Relaxed structures from a DFT study of the gas-phase ligand exchange Cu(acac)2 + AlH(CH3)2 → CuH(acac) + Al(acac)(CH3)2; acac: acetylacetonate

They can include metastable forms and fragments. Learned potentials proposed many of the starting structures.

A free molecule (1 Al, 7 C, 13 H and 2 O atoms, singlet), relaxed in ωB97X-D3(BJ):
23
pbc="F F F"
Al -0.095 0.751 -1.256
C -1.725 0.624 -2.328
H -2.203 1.61 -2.463
H -1.52 0.229 -3.338
H -2.478 -0.04 -1.867
C 1.429 1.849 -1.8
H 2.259 1.799 -1.074
H 1.151 2.913 -1.901
H 1.832 1.532 -2.777
C -0.861 1.023 2.82
H -0.724 0.343 3.671
H -0.294 1.951 2.993
H -1.922 1.302 2.735
C -0.413 0.416 1.519
O -0.546 1.162 0.49
C 0.111 -0.887 1.484
H 0.184 -1.443 2.417
C 0.54 -1.506 0.298
C 1.088 -2.907 0.324
H 0.477 -3.539 -0.34
H 1.1 -3.335 1.334
H 2.109 -2.896 -0.087
O 0.501 -0.953 -0.853

The products' complex (1 Al, 12 C, 1 Cu, 21 H and 4 O atoms, doublet), relaxed in ωB97X-D3(BJ):
39
pbc="F F F"
Cu 0.032 -1.171 1.553
C 3.495 0.093 -3.662
H 3.103 -0.609 -4.413
H 3.383 1.109 -4.073
H 4.558 -0.11 -3.478
C 2.658 -0.01 -2.413
O 1.415 0.071 -2.552
C 3.293 -0.191 -1.148
H 4.381 -0.211 -1.105
C 2.587 -0.423 0.016
C 3.295 -0.694 1.309
H 2.946 0.02 2.071
H 3.021 -1.698 1.665
H 4.384 -0.614 1.2
O 1.28 -0.429 0.068
C -3.409 -1.249 4.06
H -2.895 -1.052 5.013
H -4.371 -0.721 4.043
H -3.583 -2.335 4.004
C -2.498 -0.846 2.923
O -1.366 -1.401 2.913
C -2.973 0.098 1.972
H -3.984 0.479 2.108
C -2.252 0.578 0.885
C -2.875 1.579 -0.048
H -3.928 1.765 0.199
H -2.797 1.215 -1.083
H -2.314 2.523 0.005
O -1.037 0.225 0.622
Al 0.051 0.344 -1.167
C -1.19 -0.913 -2.045
H -0.751 -1.927 -1.998
H -1.298 -0.683 -3.119
H -2.202 -0.992 -1.615
C 0.202 2.312 -1.181
H 1.219 2.628 -1.474
H -0.004 2.773 -0.2
H -0.485 2.779 -1.91
H 0.904 -2.312 2.056

An intermediate (1 Al, 12 C, 1 Cu, 21 H and 4 O atoms, doublet), relaxed in ωB97X-D3(BJ):
39
pbc="F F F"
Cu 1.157 -0.474 -0.196
C -1.219 -3.947 0.104
H -1.967 -3.502 0.777
H -0.55 -4.566 0.722
H -1.721 -4.582 -0.637
C -0.41 -2.841 -0.531
O 0.156 -2.051 0.29
C -0.328 -2.756 -1.93
H -0.868 -3.496 -2.521
C 0.436 -1.795 -2.617
C 0.486 -1.82 -4.125
H 1.533 -1.937 -4.445
H 0.135 -0.849 -4.507
H -0.122 -2.627 -4.555
O 1.122 -0.871 -2.076
C 0.914 -0.168 4.04
H 0.412 -1.1 4.348
H 0.566 0.637 4.703
H 1.999 -0.304 4.137
C 0.557 0.111 2.6
O 1.427 -0.151 1.741
C -0.76 0.62 2.339
H -1.443 0.643 3.19
C -1.239 1.104 1.142
C -2.669 1.556 1.014
H -3.239 1.423 1.942
H -2.685 2.618 0.719
H -3.147 0.987 0.202
O -0.543 1.223 0.045
Al 0.948 2.187 -0.421
C 1.481 3.347 1.065
H 0.705 4.103 1.279
H 2.405 3.901 0.825
H 1.667 2.793 1.999
C 0.721 2.834 -2.251
H 0.413 2.012 -2.92
H 1.658 3.252 -2.658
H -0.045 3.626 -2.32
H 2.058 0.861 -0.515

An intermediate (1 Al, 12 C, 1 Cu, 21 H and 4 O atoms, doublet), relaxed in ωB97X-D3(BJ):
39
pbc="F F F"
Cu -0.236 0.681 0.325
C -0.133 -0.392 4.474
H 0.829 -0.803 4.823
H -0.189 0.669 4.748
H -0.935 -0.961 4.967
C -0.205 -0.544 2.974
O -0.012 0.481 2.287
C -0.45 -1.862 2.452
H -0.648 -2.657 3.172
C -0.348 -2.206 1.128
C -0.474 -3.625 0.659
H -0.694 -4.317 1.482
H 0.47 -3.924 0.175
H -1.266 -3.684 -0.103
O -0.121 -1.336 0.17
C -0.347 4.839 -0.085
H 0.706 4.984 0.202
H -0.963 5.103 0.788
H -0.595 5.502 -0.924
C -0.566 3.381 -0.415
O -0.294 2.575 0.532
C -1.051 3.023 -1.684
H -1.234 3.82 -2.404
C -1.389 1.709 -2.055
C -1.99 1.446 -3.415
H -1.311 0.784 -3.975
H -2.157 2.367 -3.988
H -2.941 0.908 -3.289
O -1.237 0.679 -1.326
Al 1.507 -1.153 -0.828
C 2.863 -2.11 0.233
H 3.877 -1.772 -0.044
H 2.849 -3.204 0.084
H 2.753 -1.923 1.316
C 1.156 -1.66 -2.688
H 2.003 -1.415 -3.353
H 0.972 -2.744 -2.791
H 0.267 -1.137 -3.078
H 1.535 0.479 -0.546
